Relaxed point defects in Co4Ir3 (Immm)

Each is one defect in a periodic cell, named by the atoms that it adds and removes. Nearby atoms may have rearranged, and its site needn't be the most stable one. Unless it was free, the lattice is the bulk crystal's, which may come from another functional.

Mg in place of one Co atom (Co63Ir48Mg, net moment 3 μB), relaxed in r2SCAN:
112
Lattice="-5.3107 7.2127 0 0 14.4255 0 0 28.851 -18.3159" pbc="T T T"
Co -1.333 30.656 -16.996
Co -3.978 34.258 -16.996
Co -1.33 34.262 -16.994
Co -3.978 37.869 -16.996
Co -1.33 37.866 -16.994
Co -3.98 41.475 -16.994
Co -1.333 41.471 -16.996
Co -3.98 45.078 -16.994
Ir 0 25.232 -15.664
Ir 0 28.851 -15.679
Ir -2.655 32.457 -15.656
Ir 0 32.47 -15.664
Ir 0 36.064 -15.662
Ir -2.655 39.67 -15.656
Ir -2.656 28.851 -15.647
Ir -2.655 36.064 -15.647
Co -1.311 27.046 -14.401
Co -3.982 30.645 -14.386
Co -1.311 30.656 -14.401
Co -3.999 34.259 -14.401
Co -1.328 34.27 -14.386
Co -3.999 37.869 -14.401
Co -1.328 37.858 -14.386
Co -3.982 41.482 -14.386
Co 0 28.851 -13.173
Co 0 21.638 -13.095
Co -2.655 25.245 -13.103
Co 0 25.237 -13.116
Co -2.606 28.851 -13.072
Co -2.655 32.457 -13.103
Co 0 32.465 -13.116
Co -2.705 36.064 -13.072
Ir -1.327 23.44 -11.823
Ir -3.983 27.05 -11.823
Ir -1.344 26.998 -11.849
Ir -3.983 30.652 -11.823
Ir -1.344 30.704 -11.849
Ir -3.966 34.211 -11.849
Ir -1.327 34.262 -11.823
Ir -3.966 37.917 -11.849
Co 0 18.017 -10.483
Co -2.578 21.638 -10.485
Co 0 21.638 -10.476
Co -2.655 25.245 -10.496
Co 0 25.26 -10.483
Co -2.733 28.851 -10.485
Mg 0 28.851 -10.485
Co -2.655 32.457 -10.496
Ir -1.326 19.827 -9.153
Ir -1.326 23.449 -9.153
Ir -3.985 27.04 -9.153
Ir -3.985 30.662 -9.153
Ir -1.346 16.276 -9.139
Ir -3.965 19.788 -9.139
Ir -3.965 23.489 -9.139
Ir -1.346 27 -9.139
Co 0 14.425 -7.803
Co -2.655 18.032 -7.792
Co 0 18.03 -7.812
Co -2.672 21.638 -7.846
Co 0 21.638 -7.83
Co -2.655 25.245 -7.792
Co 0 25.246 -7.812
Co -2.638 28.851 -7.846
Ir -1.326 12.628 -6.479
Ir -3.982 16.221 -6.488
Ir -1.326 16.223 -6.479
Ir -3.984 19.841 -6.479
Ir -1.329 19.842 -6.488
Ir -3.984 23.436 -6.479
Ir -1.329 23.434 -6.488
Ir -3.982 27.055 -6.488
Co 0 10.812 -5.219
Co -2.656 14.425 -5.215
Co 0 14.425 -5.209
Co -2.655 18.032 -5.219
Co 0 18.039 -5.219
Co -2.654 21.638 -5.215
Co 0 21.638 -5.219
Co -2.655 25.245 -5.219
Co -1.329 9.016 -3.928
Co -3.981 12.623 -3.928
Co -1.329 12.619 -3.923
Co -3.981 16.228 -3.928
Co -1.329 16.232 -3.923
Co -3.982 19.832 -3.923
Co -1.329 19.835 -3.928
Co -3.982 23.445 -3.923
Ir 0 7.213 -2.663
Ir -2.655 10.819 -2.66
Ir 0 10.816 -2.662
Ir -2.654 14.425 -2.658
Ir 0 14.425 -2.666
Ir -2.655 18.032 -2.66
Ir 0 18.035 -2.662
Ir -2.656 21.638 -2.658
Co -1.327 5.41 -1.325
Co -3.985 9.016 -1.325
Co -1.327 9.015 -1.325
Co -3.983 12.623 -1.325
Co -1.325 12.622 -1.325
Co -3.983 16.228 -1.325
Co -1.325 16.229 -1.325
Co -3.985 19.835 -1.325
Ir 0 3.608 -0.003
Ir -2.656 7.213 0.002
Ir 0 7.213 -0.004
Ir -2.655 10.819 -0.002
Ir 0 10.817 -0.003
Ir -2.655 14.425 0.002
Ir 0 14.425 -0.01
Ir -2.655 18.032 -0.002

Mg in place of one Ir atom (Co64Ir47Mg), relaxed in r2SCAN:
112
Lattice="-5.3107 7.2127 0 0 14.4255 0 0 28.851 -18.3159" pbc="T T T"
Co -1.307 34.249 -16.986
Co -1.307 37.881 -16.987
Co -4.002 41.462 -16.986
Co -4.001 45.093 -16.987
Co -1.392 30.683 -16.944
Co -3.916 34.234 -16.944
Co -3.915 37.896 -16.944
Co -1.391 41.447 -16.944
Ir -2.649 28.852 -15.668
Ir -2.659 36.065 -15.668
Ir -5.309 32.489 -15.648
Ir -2.654 32.458 -15.628
Ir -5.309 36.066 -15.625
Ir -5.309 39.639 -15.648
Ir -2.653 39.672 -15.628
Ir -5.309 43.278 -15.65
Co -1.33 27.055 -14.364
Co -1.331 30.65 -14.362
Co -3.986 30.652 -14.378
Co -3.976 34.267 -14.364
Co -1.321 34.265 -14.379
Co -3.975 37.863 -14.362
Co -1.321 37.865 -14.378
Co -3.987 41.478 -14.378
Co -2.652 25.246 -13.08
Co -5.308 28.853 -13.083
Co -2.669 28.852 -13.091
Co -5.308 32.465 -13.086
Co -2.652 32.459 -13.08
Co -5.308 36.065 -13.09
Co -2.636 36.065 -13.091
Co -5.308 39.666 -13.086
Ir -1.323 23.445 -11.819
Ir -3.982 27.047 -11.819
Ir -1.327 27.055 -11.815
Ir -1.327 30.649 -11.815
Ir -3.982 30.658 -11.82
Ir -3.978 34.268 -11.815
Ir -1.323 34.259 -11.819
Ir -3.978 37.862 -11.815
Co -2.65 21.64 -10.484
Co -5.307 25.244 -10.482
Co -2.652 25.246 -10.484
Co -5.308 28.853 -10.478
Co -2.654 28.852 -10.484
Co -5.307 32.461 -10.482
Co -2.652 32.459 -10.484
Co -5.308 36.065 -10.474
Ir -1.325 16.23 -9.157
Ir -3.979 19.836 -9.157
Ir -1.324 19.834 -9.157
Ir -3.979 23.443 -9.157
Ir -1.324 23.445 -9.157
Ir -3.98 27.047 -9.157
Ir -1.325 27.049 -9.157
Ir -3.98 30.658 -9.157
Co -2.653 18.033 -7.83
Co -5.308 21.64 -7.84
Co -2.649 21.64 -7.83
Co -5.307 25.244 -7.832
Co -2.652 25.246 -7.83
Co -5.308 28.853 -7.837
Co -2.655 28.852 -7.831
Co -5.307 32.461 -7.832
Ir -1.327 12.63 -6.499
Ir -3.982 16.232 -6.495
Ir -1.327 16.224 -6.499
Ir -3.978 19.843 -6.499
Ir -1.323 19.834 -6.495
Ir -3.978 23.436 -6.499
Ir -1.323 23.445 -6.495
Ir -3.982 27.047 -6.495
Co -2.67 14.427 -5.224
Co -5.308 18.04 -5.228
Co -2.652 18.033 -5.234
Co -5.308 21.64 -5.224
Co -2.636 21.639 -5.224
Co -5.308 25.24 -5.229
Co -2.653 25.246 -5.234
Co -5.308 28.853 -5.231
Co -1.331 12.629 -3.95
Co -1.332 16.224 -3.952
Co -3.976 19.842 -3.95
Co -3.975 23.437 -3.952
Co -1.322 9.014 -3.936
Co -3.987 12.626 -3.936
Co -3.986 16.227 -3.936
Co -1.321 19.839 -3.936
Ir -2.653 10.821 -2.685
Ir -5.309 14.427 -2.665
Ir -2.654 18.033 -2.685
Ir -5.309 18.063 -2.667
Ir -5.309 21.641 -2.689
Ir -5.309 25.214 -2.666
Ir -2.649 14.427 -2.647
Ir -2.659 21.639 -2.647
Co -3.916 9.045 -1.37
Co -1.391 12.596 -1.371
Co -1.392 16.257 -1.37
Co -3.917 19.808 -1.371
Co -1.306 5.398 -1.328
Co -1.307 9.029 -1.328
Co -4.002 12.611 -1.328
Co -4.002 16.242 -1.327
Ir -2.654 3.608 0.001
Mg -5.309 7.215 0.001
Ir -2.628 7.213 0.001
Ir -5.309 10.743 0.001
Ir -2.654 10.821 0.001
Ir -5.31 14.426 0.001
Ir -2.68 14.426 0.001
Ir -5.309 18.11 0.001
